Relaxed structures: F-43m ZnTe(110) on F-43m TiPtGe(110)

1 cell of ZnTe(110) on 1 of TiPtGe(110), with [1-10] along [1-10]; the film is strained by −2.4% and −2.4% in the plane and +1.9% along its normal. The learned potential PET-MAD placed the film on the substrate, for up to three pairs of terminations. DFT then relaxed up to 6 Å on each side of the interface, with the rest of the substrate held and the rest of the film rigid, and the same atoms of each slab alone.

The strained slab of F-43m ZnTe(110) alone (9 Te and 9 Zn atoms), relaxed in r2SCAN+rVV10:
18
Lattice="4.1981 0 0 0 5.937 0 0 0 32" pbc="T T F"
Te 2.087 5.78 7.013
Zn 4.185 1.081 7.776
Zn 2.091 4.553 9.331
Te 4.189 3.002 9.475
Te 2.093 0.006 11.596
Zn 4.192 1.544 11.654
Te 4.192 2.998 13.809
Zn 2.094 4.527 13.809
Te 2.094 0.029 16.001
Zn 4.193 1.559 16.001
Te 4.192 2.998 18.194
Zn 2.094 4.527 18.194
Zn 4.192 1.547 20.349
Te 2.092 0.009 20.406
Te 4.187 3.008 22.525
Zn 2.09 4.559 22.672
Zn 4.18 1.087 24.224
Te 2.082 5.789 24.986
